Relaxed point defects in La2HfTe5 (Pnma)

Each is one defect in a periodic cell, named by the atoms that it adds and removes. Nearby atoms may have rearranged, and its site needn't be the most stable one. Unless it was free, the lattice is the bulk crystal's, which may come from another functional.

One Te vacancy (Hf8La16Te39, charge +2), relaxed in r2SCAN+rVV10:
63
Lattice="0 9.1604 -8.2825 0 9.1604 8.2825 12.8568 0 0" pbc="T T T"
La 2.139 9.143 -7.754
Te 5.72 9.574 -6.622
Te 11.964 9.476 -5.66
Te 2.703 6.839 -5.449
Te 2.525 11.449 -5.29
Hf 12.756 6.835 -4.779
La 8.691 9.064 -4.762
Te 6.353 6.836 -4.596
La 4.228 4.528 -3.589
La 4.181 9.065 -3.616
Hf 0.102 11.45 -3.575
La 4.184 13.83 -3.616
Te 10.398 6.882 -3.005
Te 10.095 11.45 -2.943
Te 0.924 4.919 -2.66
Te 0.946 8.816 -2.698
Te 0.947 14.083 -2.7
Te 7.205 9.075 -1.717
Te 7.208 13.823 -1.712
Te 7.311 4.951 -1.452
Te 3.847 11.449 -1.441
Te 3.781 2.29 -1.169
Te 3.96 6.821 -1.121
Te 3.96 16.08 -1.124
Hf 6.592 2.288 -0.584
La 10.655 9.219 -0.56
La 10.656 13.682 -0.56
Te 0.076 2.29 -0.491
La 10.662 4.586 -0.528
Te 0.101 11.45 -0.531
Hf 6.5 11.447 -0.356
La 2.138 4.598 0.53
Te 12.758 6.916 0.453
La 2.218 9.162 0.475
La 2.218 13.739 0.475
Te 12.759 15.987 0.454
Hf 6.278 6.834 0.664
Hf 6.278 16.061 0.664
Te 8.951 2.29 1.181
Te 9.086 6.973 1.199
Te 8.927 11.451 1.206
Te 9.087 15.927 1.196
Te 5.458 9.477 1.53
Te 5.458 13.42 1.531
Te 5.72 4.162 1.662
Te 11.962 4.266 2.623
Te 11.931 9.522 2.649
Te 11.932 13.38 2.649
Te 2.704 6.902 2.837
Te 2.455 11.45 2.984
La 8.69 4.674 3.523
Hf 12.757 6.907 3.503
Te 6.354 6.902 3.686
La 8.654 9.16 3.658
La 8.655 13.741 3.657
Te 6.535 11.452 4.639
La 4.234 9.216 4.691
Hf 0.108 11.451 4.755
Te 10.398 6.857 5.277
Te 10.159 11.45 5.452
Te 0.928 8.823 5.619
Te 7.31 8.788 6.83
La 10.663 9.154 7.755

One Te vacancy (Hf8La16Te39, charge +1, atomic moments summing to 0.4 μB), relaxed in r2SCAN+rVV10:
63
Lattice="0 9.1604 -8.2825 0 9.1604 8.2825 12.8568 0 0" pbc="T T T"
La 2.157 9.14 -7.753
Te 5.692 9.564 -6.634
Te 11.954 9.477 -5.651
Te 2.707 6.844 -5.445
Te 2.521 11.449 -5.295
Hf 12.758 6.838 -4.782
La 8.668 9.077 -4.753
Te 6.354 6.831 -4.597
La 4.225 4.529 -3.602
La 4.203 9.088 -3.606
Hf 0.105 11.45 -3.561
La 4.201 13.811 -3.61
Te 10.401 6.881 -2.995
Te 10.105 11.45 -2.938
Te 0.932 4.917 -2.663
Te 0.955 8.816 -2.699
Te 0.956 14.082 -2.701
Te 7.203 9.058 -1.708
Te 7.215 13.84 -1.699
Te 7.324 4.943 -1.449
Te 3.826 11.45 -1.425
Te 3.783 2.29 -1.181
Te 3.967 6.818 -1.131
Te 3.967 16.08 -1.132
Hf 6.59 2.289 -0.583
La 10.632 9.218 -0.569
La 10.638 13.684 -0.569
Te 0.077 2.29 -0.486
La 10.651 4.587 -0.515
Te 0.09 11.45 -0.523
Hf 6.485 11.448 -0.379
La 2.155 4.599 0.532
Te 12.759 6.913 0.455
La 2.231 9.161 0.465
La 2.23 13.74 0.466
Te 12.759 15.99 0.456
Hf 6.291 6.832 0.655
Hf 6.29 16.065 0.655
Te 8.948 2.289 1.183
Te 9.094 6.976 1.213
Te 8.917 11.452 1.202
Te 9.094 15.924 1.21
Te 5.457 9.469 1.514
Te 5.457 13.429 1.513
Te 5.691 4.174 1.647
Te 11.955 4.264 2.631
Te 11.927 9.522 2.65
Te 11.928 13.379 2.65
Te 2.707 6.897 2.837
Te 2.448 11.449 2.977
La 8.669 4.661 3.53
Hf 12.759 6.904 3.501
Te 6.357 6.908 3.684
La 8.661 9.157 3.656
La 8.66 13.745 3.657
Te 6.532 11.451 4.636
La 4.23 9.209 4.682
Hf 0.107 11.451 4.76
Te 10.401 6.859 5.286
Te 10.161 11.451 5.455
Te 0.935 8.825 5.618
Te 7.324 8.796 6.833
La 10.653 9.154 7.768

One La vacancy (Hf8La15Te40, charge -3), relaxed in r2SCAN+rVV10:
63
Lattice="0 9.1604 -8.2825 0 9.1604 8.2825 12.8568 0 0" pbc="T T T"
La 2.251 9.136 -7.827
Te 5.5 9.503 -6.81
Te 11.845 9.522 -5.627
Te 2.68 6.879 -5.461
Te 2.407 11.427 -5.326
Hf 12.726 6.926 -4.791
Te 6.319 6.875 -4.603
La 8.617 9.134 -4.616
Te 6.496 11.432 -3.679
La 4.168 4.563 -3.644
La 4.143 9.172 -3.571
La 4.174 13.682 -3.638
Hf 0.079 11.43 -3.489
Te 10.405 6.875 -2.975
Te 10.136 11.431 -2.83
Te 0.884 4.942 -2.659
Te 0.889 8.796 -2.697
Te 0.911 14.077 -2.673
Te 7.406 8.817 -1.458
Te 7.386 14.092 -1.466
Te 7.427 4.921 -1.448
Te 3.748 2.267 -1.313
Te 3.996 6.849 -1.201
Te 3.73 11.418 -1.241
Te 3.995 16.041 -1.195
Hf 6.548 2.301 -0.635
Hf 6.524 11.447 -0.647
Te 0.113 2.28 -0.488
La 10.764 9.18 -0.452
Te 0.112 11.444 -0.452
La 10.699 13.705 -0.516
La 10.703 4.59 -0.446
La 2.245 4.679 0.44
Te 12.817 6.898 0.482
La 2.218 13.699 0.472
Te 12.792 16.049 0.457
Hf 6.307 6.876 0.619
Hf 6.328 16.031 0.629
Te 8.869 2.294 1.189
Te 8.901 11.499 1.154
Te 9.114 6.85 1.311
Te 9.127 16.025 1.312
Te 5.515 4.22 1.465
Te 5.682 9.507 1.512
Te 5.519 13.4 1.471
Te 11.883 4.241 2.705
Te 11.79 9.499 2.71
Te 11.894 13.423 2.677
Te 2.709 6.812 2.809
Te 2.423 11.479 2.956
Hf 12.786 6.882 3.467
La 8.573 9.163 3.598
La 8.63 4.609 3.67
Te 6.307 6.846 3.688
La 8.627 13.758 3.663
La 4.133 9.185 4.49
Te 6.485 11.462 4.629
Hf 0.112 11.458 4.732
Te 10.424 6.87 5.305
Te 10.153 11.471 5.467
Te 0.958 8.828 5.569
Te 7.402 8.822 6.826
La 10.636 9.189 7.793

One Hf vacancy (Hf7La16Te40, charge -4), relaxed in r2SCAN+rVV10:
63
Lattice="0 9.1604 -8.2825 0 9.1604 8.2825 12.8568 0 0" pbc="T T T"
La 2.269 9.165 -7.847
Te 5.496 9.488 -6.857
Te 11.719 9.476 -5.589
Te 2.688 6.823 -5.533
Te 2.374 11.451 -5.495
Hf 12.763 6.983 -4.719
Te 6.318 6.878 -4.597
La 8.678 9.158 -4.544
La 4.052 9.221 -3.788
La 4.051 13.683 -3.788
La 4.183 4.543 -3.738
Te 6.427 11.453 -3.741
Te 10.458 6.862 -2.876
Te 1.031 4.893 -2.681
Te 0.991 8.831 -2.719
Te 10.047 11.452 -2.687
Te 0.99 14.071 -2.72
Te 3.766 2.291 -1.371
Te 7.409 4.926 -1.449
Te 7.441 8.78 -1.439
Te 3.797 11.452 -1.38
Te 7.442 14.122 -1.436
Te 4.061 6.85 -1.244
Te 4.06 16.053 -1.242
Hf 6.651 11.451 -0.718
Hf 6.545 2.292 -0.649
Te 0.068 2.291 -0.436
La 10.62 4.587 -0.379
La 10.701 9.243 -0.449
La 10.701 13.66 -0.45
Te 0.108 11.452 -0.227
La 2.241 9.134 0.308
La 2.241 13.768 0.308
La 2.27 4.578 0.435
Te 12.811 6.863 0.476
Te 12.812 16.039 0.477
Hf 6.337 6.89 0.625
Hf 6.336 16.012 0.627
Te 8.823 2.291 1.207
Te 8.863 11.452 1.269
Te 5.497 4.255 1.426
Te 9.109 6.914 1.355
Te 5.49 9.526 1.408
Te 5.489 13.374 1.408
Te 9.109 15.987 1.355
Te 11.718 4.266 2.694
Te 2.688 6.921 2.749
Te 11.831 9.428 2.789
Te 11.832 13.474 2.787
Te 2.405 11.452 2.924
Hf 12.764 6.759 3.563
La 8.677 4.585 3.74
Te 6.317 6.864 3.682
La 8.669 9.119 3.714
La 8.67 13.783 3.715
La 4.184 9.198 4.545
Te 6.526 11.451 4.591
Hf 0.095 11.452 4.803
Te 10.459 6.88 5.405
Te 10.16 11.45 5.529
Te 1.03 8.85 5.602
Te 7.41 8.819 6.836
La 10.621 9.154 7.905

One Hf vacancy (Hf7La16Te40, charge -3, atomic moments summing to 0.6 μB), relaxed in r2SCAN+rVV10:
63
Lattice="0 9.1604 -8.2825 0 9.1604 8.2825 12.8568 0 0" pbc="T T T"
La 2.257 9.17 -7.834
Te 5.49 9.496 -6.852
Te 11.731 9.474 -5.612
Te 2.682 6.84 -5.499
Te 2.397 11.451 -5.486
Hf 12.753 6.988 -4.727
Te 6.322 6.884 -4.606
La 8.683 9.16 -4.547
La 4.062 9.233 -3.775
La 4.063 13.671 -3.775
La 4.196 4.552 -3.725
Te 6.452 11.451 -3.708
Te 10.444 6.841 -2.909
Te 1.015 4.914 -2.679
Te 0.984 8.863 -2.684
Te 10.131 11.452 -2.732
Te 0.985 14.04 -2.684
Te 7.407 4.919 -1.451
Te 3.76 2.291 -1.37
Te 7.432 8.796 -1.437
Te 3.761 11.452 -1.37
Te 7.433 14.107 -1.437
Te 4.041 6.852 -1.237
Te 4.041 16.051 -1.237
Hf 6.607 11.451 -0.694
Hf 6.541 2.291 -0.645
La 10.676 9.219 -0.486
La 10.675 13.686 -0.485
Te 0.07 2.291 -0.439
La 10.627 4.58 -0.389
Te 0.086 11.452 -0.16
La 2.255 9.106 0.338
La 2.255 13.798 0.339
La 2.258 4.573 0.449
Te 12.806 6.872 0.466
Te 12.805 16.031 0.467
Hf 6.336 6.881 0.622
Hf 6.335 16.021 0.622
Te 8.83 2.291 1.205
Te 8.871 11.451 1.231
Te 9.112 6.913 1.345
Te 9.111 15.989 1.347
Te 5.492 4.246 1.431
Te 5.485 9.515 1.416
Te 5.485 13.386 1.416
Te 11.731 4.268 2.671
Te 2.682 6.904 2.783
Te 11.878 9.456 2.763
Te 11.875 13.446 2.763
Te 2.417 11.452 2.94
Hf 12.753 6.754 3.556
La 8.681 4.582 3.733
Te 6.322 6.859 3.677
La 8.659 9.126 3.699
La 8.656 13.776 3.699
La 4.194 9.19 4.558
Te 6.523 11.45 4.592
Hf 0.111 11.451 4.811
Te 10.444 6.901 5.372
Te 10.169 11.451 5.496
Te 1.014 8.828 5.604
Te 7.407 8.823 6.832
La 10.627 9.161 7.894

One interstitial Te atom (Hf8La16Te41, charge -2), loosely relaxed in r2SCAN+rVV10:
65
Lattice="0 9.1604 -8.2825 0 9.1604 8.2825 12.8568 0 0" pbc="T T T"
La 2.233 9.163 -7.795
Te 5.411 9.568 -6.81
Te 12.002 9.469 -5.586
Te 2.713 6.913 -5.407
Te 2.398 11.405 -5.282
Hf 12.758 6.845 -4.72
Te 6.347 6.938 -4.69
La 8.72 9.076 -4.576
Te 6.569 11.539 -3.752
La 4.168 13.74 -3.739
La 4.254 4.598 -3.613
La 4.295 9.227 -3.626
Hf 0.146 11.449 -3.477
Te 10.417 6.816 -2.907
Te 10.218 11.405 -2.793
Te 0.98 4.919 -2.696
Te 0.937 14.104 -2.667
Te 0.916 8.826 -2.609
Te 7.061 5.031 -1.749
Te 7.272 8.851 -1.516
Te 7.412 14.13 -1.387
Te 3.709 2.26 -1.337
Te 3.768 11.501 -1.318
Te 3.924 6.967 -1.195
Te 3.983 15.997 -1.173
Hf 6.551 11.478 -0.65
Te 0.007 2.261 -0.493
Hf 6.539 2.425 -0.476
La 10.734 9.272 -0.5
Te 0.174 11.504 -0.429
La 10.692 13.71 -0.399
La 10.424 4.521 -0.325
La 1.868 4.596 0.445
Te 12.687 6.942 0.481
La 2.26 9.157 0.494
La 2.316 13.763 0.527
Te 12.851 15.966 0.524
Hf 6.341 6.804 0.602
Hf 6.321 16.105 0.624
Te 9.063 1.651 1.086
Te 8.881 11.476 1.177
Te 4.777 4.354 1.333
Te 7.775 4.373 1.284
Te 9.176 7.264 1.252
Te 9.144 16.003 1.303
Te 5.542 9.501 1.488
Te 5.547 13.418 1.487
Te 11.931 4.241 2.679
Te 11.925 9.557 2.704
Te 11.889 13.396 2.71
Te 2.658 6.943 2.828
Te 2.475 11.451 2.991
Hf 12.765 6.917 3.496
La 8.597 13.76 3.613
Te 6.387 6.782 3.655
La 8.584 9.182 3.668
La 8.859 4.668 4.025
La 4.309 9.16 4.664
Te 6.529 11.464 4.653
Hf 0.104 11.453 4.78
Te 10.488 6.944 5.349
Te 10.151 11.489 5.462
Te 0.958 8.816 5.612
Te 7.237 8.844 6.79
La 10.823 9.031 7.684

One interstitial La atom (Hf8La17Te40, charge +3), relaxed in r2SCAN+rVV10:
65
Lattice="0 9.1604 -8.2825 0 9.1604 8.2825 12.8568 0 0" pbc="T T T"
La 2.271 9.288 -7.803
Te 5.424 9.502 -6.918
Te 2.653 6.856 -5.6
Te 11.808 9.418 -5.642
Te 2.386 11.465 -5.414
Te 6.28 6.859 -4.677
Hf 12.734 6.858 -4.676
La 8.602 9.075 -4.603
La 4.172 4.546 -3.798
La 4.165 9.167 -3.799
Te 6.502 11.37 -3.757
La 4.35 13.71 -3.808
Hf 12.832 11.264 -3.635
Te 10.398 6.855 -2.967
Te 1.189 13.751 -2.968
Te 1.031 4.917 -2.782
Te 1.021 8.802 -2.777
Te 10.08 11.407 -2.822
Hf 0.452 16.019 -1.832
Te 7.225 14.093 -1.554
Te 7.405 4.938 -1.488
Te 7.41 8.777 -1.486
Te 3.726 2.283 -1.439
Te 3.723 11.426 -1.437
Te 4.073 6.856 -1.315
Te 3.68 16.021 -1.319
Hf 6.488 2.308 -0.72
Hf 6.487 11.405 -0.718
Te 0.018 2.266 -0.569
Te 0.02 11.451 -0.568
La 10.575 4.539 -0.461
La 10.58 9.172 -0.461
La 10.376 13.583 -0.405
Te 12.843 6.854 0.021
La 2.293 4.616 0.33
La 2.293 9.095 0.333
La 2.274 13.591 0.471
Hf 6.361 6.858 0.581
Hf 6.212 16.02 0.559
Te 12.589 16.02 0.672
Te 8.717 2.274 1.182
Te 8.717 11.441 1.182
Te 8.994 16.016 1.261
Te 5.485 4.215 1.369
Te 9.218 6.854 1.38
Te 5.484 9.498 1.371
Te 5.426 13.377 1.365
Te 11.709 3.96 2.581
Te 2.84 6.856 2.626
Te 11.716 9.755 2.579
Te 11.807 13.459 2.64
Te 2.387 11.412 2.864
La 12.58 6.856 3.087
La 8.634 4.507 3.621
Te 6.452 6.857 3.611
La 8.639 9.204 3.619
La 8.6 13.797 3.679
La 4.347 9.164 4.473
Te 6.506 11.499 4.524
Hf 12.836 11.618 4.647
Te 1.183 9.124 5.308
Te 10.084 11.466 5.458
Te 10.56 6.857 5.601
Te 7.228 8.781 6.727
La 10.375 9.291 7.877

One interstitial La atom (Hf8La17Te40, charge +2, atomic moments summing to 0.6 μB), relaxed in r2SCAN+rVV10:
65
Lattice="0 9.1604 -8.2825 0 9.1604 8.2825 12.8568 0 0" pbc="T T T"
La 2.248 9.247 -7.822
Te 5.408 9.507 -6.915
Te 2.673 6.858 -5.594
Te 11.791 9.42 -5.645
Te 2.383 11.444 -5.434
Te 6.266 6.859 -4.664
Hf 12.75 6.857 -4.729
La 8.601 9.071 -4.605
La 4.167 4.54 -3.795
La 4.165 9.174 -3.797
Te 6.511 11.373 -3.753
La 4.356 13.708 -3.816
Hf 12.829 11.255 -3.636
Te 10.414 6.857 -2.977
Te 1.228 13.706 -2.972
Te 1.022 4.922 -2.791
Te 1.022 8.794 -2.789
Te 10.081 11.41 -2.814
Hf 0.581 16.013 -1.864
Te 7.403 4.94 -1.485
Te 7.409 8.776 -1.482
Te 7.227 14.091 -1.548
Te 3.725 2.281 -1.432
Te 3.725 11.432 -1.435
Te 4.058 6.857 -1.308
Te 3.723 16.021 -1.346
Hf 6.49 2.305 -0.715
Hf 6.489 11.408 -0.713
Te 0.011 2.263 -0.567
Te 0.011 11.455 -0.568
La 10.575 4.538 -0.462
La 10.578 9.175 -0.461
La 10.389 13.631 -0.397
Te 12.84 6.857 0.045
La 2.277 4.611 0.33
La 2.276 9.104 0.33
La 2.257 13.63 0.459
Hf 6.347 6.858 0.58
Hf 6.177 16.018 0.565
Te 12.531 16.017 0.636
Te 8.719 2.274 1.185
Te 8.721 11.439 1.186
Te 8.941 16.02 1.272
Te 5.474 4.215 1.366
Te 9.209 6.854 1.373
Te 5.472 9.5 1.368
Te 5.414 13.367 1.373
Te 11.712 3.958 2.577
Te 2.834 6.857 2.622
Te 11.718 9.754 2.575
Te 11.784 13.457 2.639
Te 2.38 11.432 2.849
La 12.561 6.855 3.144
La 8.656 4.519 3.639
Te 6.455 6.858 3.605
La 8.662 9.191 3.64
La 8.598 13.804 3.676
La 4.352 9.167 4.467
Te 6.513 11.497 4.526
Hf 12.829 11.62 4.646
Te 1.222 9.166 5.313
Te 10.082 11.465 5.468
Te 10.575 6.857 5.629
Te 7.232 8.782 6.737
La 10.394 9.245 7.886

One interstitial Hf atom (Hf9La16Te40, charge +4), loosely relaxed in r2SCAN+rVV10:
65
Lattice="0 9.1604 -8.2825 0 9.1604 8.2825 12.8568 0 0" pbc="T T T"
La 1.945 9.042 -7.78
Te 6.065 9.257 -6.932
Te 11.974 9.488 -5.639
Te 2.704 6.884 -5.419
Te 2.34 11.449 -5.247
Hf 12.745 6.843 -4.747
Te 6.309 6.866 -4.663
La 8.676 9.127 -4.732
Te 6.314 11.452 -3.951
La 4.231 4.565 -3.578
Hf 12.823 11.448 -3.457
La 4.174 9.019 -3.409
La 4.178 13.881 -3.407
Te 10.377 6.905 -3.014
Te 10.055 11.45 -2.879
Te 0.914 8.835 -2.657
Te 0.916 14.061 -2.66
Te 0.903 4.93 -2.645
Te 7.32 5.011 -1.62
Te 7.271 8.906 -1.598
Te 7.274 13.993 -1.595
Te 3.672 11.449 -1.289
Te 3.911 6.804 -1.07
Te 3.909 16.097 -1.067
Te 3.861 2.287 -0.965
Hf 6.819 2.289 -0.789
La 10.661 4.603 -0.595
Hf 6.447 11.451 -0.578
Te 0.07 2.289 -0.505
La 10.6 9.21 -0.508
Te 0.02 11.449 -0.459
La 10.602 13.689 -0.508
La 1.945 4.697 0.503
Te 12.688 6.951 0.47
Hf 6.359 7.147 0.496
Hf 6.36 15.752 0.498
Te 12.689 15.949 0.472
La 2.141 9.175 0.576
La 2.139 13.723 0.576
Te 9.056 2.293 1.079
Te 8.837 11.451 1.147
Te 9.117 6.902 1.227
Te 9.119 15.995 1.227
Te 6.064 4.481 1.348
Te 5.44 9.58 1.499
Te 5.438 13.319 1.501
Hf 4.723 2.289 1.823
Te 11.974 4.25 2.643
Te 11.938 9.525 2.669
Te 11.939 13.375 2.67
Te 2.705 6.856 2.864
Te 2.458 11.449 3.086
Hf 12.745 6.895 3.535
La 8.675 4.613 3.552
Te 6.309 6.873 3.618
La 8.648 9.138 3.591
La 8.648 13.761 3.591
Te 6.488 11.45 4.551
La 4.232 9.173 4.705
Hf 0.078 11.45 4.772
Te 10.377 6.833 5.268
Te 10.115 11.45 5.41
Te 0.9 8.809 5.637
Te 7.32 8.728 6.663
La 10.659 9.136 7.689

One interstitial Hf atom (Hf9La16Te40, charge +3, atomic moments summing to 0.6 μB), loosely relaxed in r2SCAN+rVV10:
65
Lattice="0 9.1604 -8.2825 0 9.1604 8.2825 12.8568 0 0" pbc="T T T"
La 2.008 9.107 -7.771
Te 6.031 9.181 -6.931
Te 11.946 9.494 -5.638
Te 2.711 6.89 -5.418
Te 2.33 11.458 -5.211
Hf 12.749 6.856 -4.755
La 8.664 9.124 -4.735
Te 6.318 6.838 -4.65
Te 6.322 11.431 -4.006
La 4.231 4.561 -3.571
Hf 12.823 11.455 -3.462
La 4.174 13.845 -3.48
La 4.18 9.048 -3.437
Te 10.391 6.91 -3.01
Te 10.048 11.454 -2.875
Te 0.912 8.841 -2.656
Te 0.903 14.074 -2.651
Te 0.914 4.938 -2.65
Te 7.349 5.01 -1.595
Te 7.277 8.899 -1.595
Te 7.288 13.968 -1.615
Te 3.685 11.457 -1.283
Te 3.916 6.816 -1.079
Te 3.932 16.076 -1.086
Te 3.833 2.307 -1.035
Hf 6.751 2.298 -0.769
La 10.637 4.603 -0.581
Hf 6.459 11.439 -0.574
Te 0.061 2.304 -0.503
La 10.605 9.213 -0.512
Te 0.029 11.45 -0.46
La 10.624 13.698 -0.51
La 1.96 4.692 0.498
Te 12.692 6.947 0.471
Hf 6.355 7.12 0.51
Hf 6.382 15.711 0.492
Te 12.711 15.972 0.477
La 2.151 9.173 0.564
La 2.15 13.742 0.562
Te 9.02 2.298 1.082
Te 8.847 11.455 1.15
Te 9.118 6.919 1.234
Te 9.132 15.982 1.234
Te 5.974 4.485 1.433
Te 5.445 9.579 1.499
Te 5.443 13.29 1.507
Hf 4.677 2.204 1.756
Te 11.964 4.254 2.641
Te 11.944 9.529 2.671
Te 11.949 13.381 2.672
Te 2.694 6.857 2.856
Te 2.459 11.453 3.071
La 8.649 4.621 3.542
Hf 12.737 6.897 3.534
Te 6.31 6.922 3.637
La 8.652 9.144 3.611
La 8.664 13.762 3.617
Te 6.493 11.452 4.56
La 4.222 9.179 4.709
Hf 0.087 11.452 4.775
Te 10.374 6.838 5.278
Te 10.128 11.45 5.415
Te 0.907 8.812 5.636
Te 7.352 8.74 6.691
La 10.661 9.146 7.71

Te in place of one La atom (Hf8La15Te41, charge +1), relaxed in r2SCAN+rVV10:
64
Lattice="0 9.1604 -8.2825 0 9.1604 8.2825 12.8568 0 0" pbc="T T T"
La 2.19 9.155 -7.772
Te 5.492 9.535 -6.807
Te 12.102 9.488 -5.505
Te 2.673 6.879 -5.415
Te 2.463 11.502 -5.285
Hf 12.71 6.716 -4.807
Te 6.319 6.894 -4.607
La 8.641 9.138 -4.635
La 4.17 4.538 -3.674
La 4.252 9.228 -3.698
Te 6.545 11.442 -3.668
La 4.255 13.721 -3.583
Hf 0.129 11.616 -3.489
Te 10.386 6.863 -2.996
Te 0.766 8.891 -2.852
Te 10.195 11.474 -2.879
Te 0.882 4.956 -2.646
Te 0.888 14.162 -2.577
Te 7.271 4.972 -1.474
Te 7.429 8.826 -1.457
Te 7.339 14.1 -1.469
Te 3.731 2.275 -1.293
Te 3.756 11.378 -1.26
Te 4.023 6.917 -1.17
Te 3.981 16.071 -1.17
Hf 6.534 2.303 -0.613
La 10.59 4.532 -0.555
Hf 6.554 11.448 -0.62
La 10.604 9.211 -0.461
Te 0.181 11.423 -0.495
La 10.626 13.743 -0.51
Te 0.064 2.32 -0.444
Te 1.914 8.864 -0.149
La 2.29 4.577 0.53
La 2.284 13.76 0.509
Te 12.757 16.021 0.481
Te 12.799 6.851 0.578
Hf 6.321 16.067 0.627
Hf 6.385 6.919 0.678
Te 8.903 11.494 1.149
Te 8.918 2.28 1.18
Te 9.17 6.849 1.317
Te 9.132 16.05 1.305
Te 5.551 4.258 1.499
Te 5.649 9.523 1.517
Te 5.537 13.415 1.481
Te 11.906 4.356 2.646
Te 11.871 13.326 2.624
Te 11.83 9.536 2.706
Te 2.684 6.775 2.892
Te 2.418 11.481 2.958
La 8.602 4.617 3.647
Hf 12.752 6.965 3.591
La 8.557 9.173 3.62
La 8.574 13.759 3.633
Te 6.322 6.878 3.695
La 4.129 9.197 4.528
Te 6.475 11.462 4.641
Hf 0.115 11.471 4.744
Te 10.376 6.879 5.315
Te 10.131 11.474 5.423
Te 0.907 8.86 5.649
Te 7.384 8.838 6.833
La 10.632 9.167 7.714

Te in place of one La atom (Hf8La15Te41, charge -1), relaxed in r2SCAN+rVV10:
64
Lattice="0 9.1604 -8.2825 0 9.1604 8.2825 12.8568 0 0" pbc="T T T"
La 2.199 9.144 -7.752
Te 5.516 9.515 -6.795
Te 12.035 9.494 -5.589
Te 2.68 6.892 -5.387
Te 2.465 11.458 -5.287
Hf 12.709 6.787 -4.797
Te 6.346 6.872 -4.618
La 8.647 9.137 -4.597
Te 6.55 11.445 -3.675
La 4.233 4.545 -3.647
La 4.301 9.184 -3.569
La 4.263 13.723 -3.62
Hf 0.106 11.632 -3.498
Te 10.425 6.894 -2.94
Te 0.919 8.931 -2.784
Te 10.162 11.444 -2.842
Te 1.112 14.186 -2.7
Te 0.896 4.982 -2.646
Te 7.375 4.893 -1.493
Te 7.338 8.808 -1.492
Te 7.319 14.1 -1.485
Te 3.788 2.201 -1.321
Te 3.729 11.441 -1.262
Te 4.017 6.816 -1.228
Te 4.032 16.108 -1.177
Hf 6.588 2.25 -0.636
Hf 6.505 11.428 -0.644
Te 0.027 11.792 -0.558
La 10.549 4.49 -0.548
La 10.467 13.787 -0.473
Te 0.119 2.349 -0.449
La 10.807 9.266 -0.429
Te 1.054 8.938 0.059
La 2.49 4.555 0.454
La 2.346 13.797 0.463
Te 12.788 15.974 0.456
Hf 6.31 6.899 0.604
Hf 6.347 16.058 0.633
Te 12.788 6.455 0.694
Te 8.881 11.45 1.145
Te 8.919 2.241 1.187
Te 9.126 6.872 1.246
Te 9.141 16.083 1.351
Te 5.629 4.208 1.485
Te 5.637 9.512 1.487
Te 5.575 13.406 1.49
Te 11.78 4.251 2.745
Te 11.93 9.476 2.707
Te 11.828 13.369 2.682
Te 2.771 6.806 2.787
Te 2.427 11.526 2.944
La 8.599 4.623 3.639
Hf 12.852 6.854 3.59
La 8.571 9.131 3.578
Te 6.327 6.885 3.673
La 8.608 13.738 3.661
La 4.124 9.193 4.466
Te 6.508 11.412 4.62
Hf 0.159 11.505 4.756
Te 10.436 6.884 5.305
Te 10.179 11.392 5.406
Te 0.96 8.863 5.634
Te 7.458 8.797 6.829
La 10.709 9.168 7.767

Te in place of one La atom (Hf8La15Te41, charge -3), relaxed in r2SCAN+rVV10:
64
Lattice="0 9.1604 -8.2825 0 9.1604 8.2825 12.8568 0 0" pbc="T T T"
La 2.245 9.161 -7.832
Te 5.473 9.503 -6.852
Te 11.883 9.552 -5.666
Te 2.686 6.868 -5.49
Te 2.441 11.423 -5.331
Hf 12.727 6.956 -4.816
Te 6.327 6.911 -4.64
La 8.684 9.106 -4.631
Te 6.562 11.356 -3.707
La 4.24 4.616 -3.618
La 4.129 9.161 -3.6
Hf 0.096 11.477 -3.52
La 4.363 13.569 -3.507
Te 10.418 6.871 -2.989
Te 10.16 11.432 -2.865
Te 0.912 4.95 -2.719
Te 0.89 8.82 -2.714
Te 0.901 14.111 -2.689
Te 7.385 4.914 -1.496
Te 7.437 8.785 -1.49
Te 7.35 14.084 -1.523
Te 3.749 2.242 -1.369
Te 4.002 6.856 -1.195
Te 3.761 11.35 -1.201
Te 4.005 16.073 -1.246
Hf 6.55 2.284 -0.66
Hf 6.567 11.413 -0.674
La 10.716 13.736 -0.581
Te 0.064 2.287 -0.504
La 10.77 9.201 -0.48
Te 0.123 11.488 -0.479
La 10.648 4.584 -0.442
La 2.221 4.594 0.347
Te 12.799 6.863 0.394
La 2.254 13.775 0.361
Te 12.797 16.062 0.429
Hf 6.342 6.849 0.596
Hf 6.326 16.044 0.593
Te 8.913 11.537 1.097
Te 8.876 2.274 1.171
Te 9.132 6.865 1.289
Te 9.122 16.017 1.27
Te 5.555 4.186 1.445
Te 5.824 9.508 1.5
Te 5.534 13.401 1.45
Te 2.235 8.991 1.892
Te 11.916 4.311 2.682
Te 11.618 9.59 2.702
Te 11.785 13.479 2.674
Te 2.727 6.309 2.9
Te 2.27 11.729 2.957
Hf 0.037 7.05 3.361
La 8.673 4.612 3.622
La 8.53 9.172 3.59
La 8.583 13.756 3.609
Te 6.306 6.827 3.654
La 4.053 9.153 4.37
Te 6.435 11.44 4.6
Hf 12.82 11.508 4.752
Te 10.48 6.901 5.228
Te 0.938 8.892 5.55
Te 10.064 11.499 5.487
Te 7.431 8.806 6.809
La 10.625 9.172 7.757
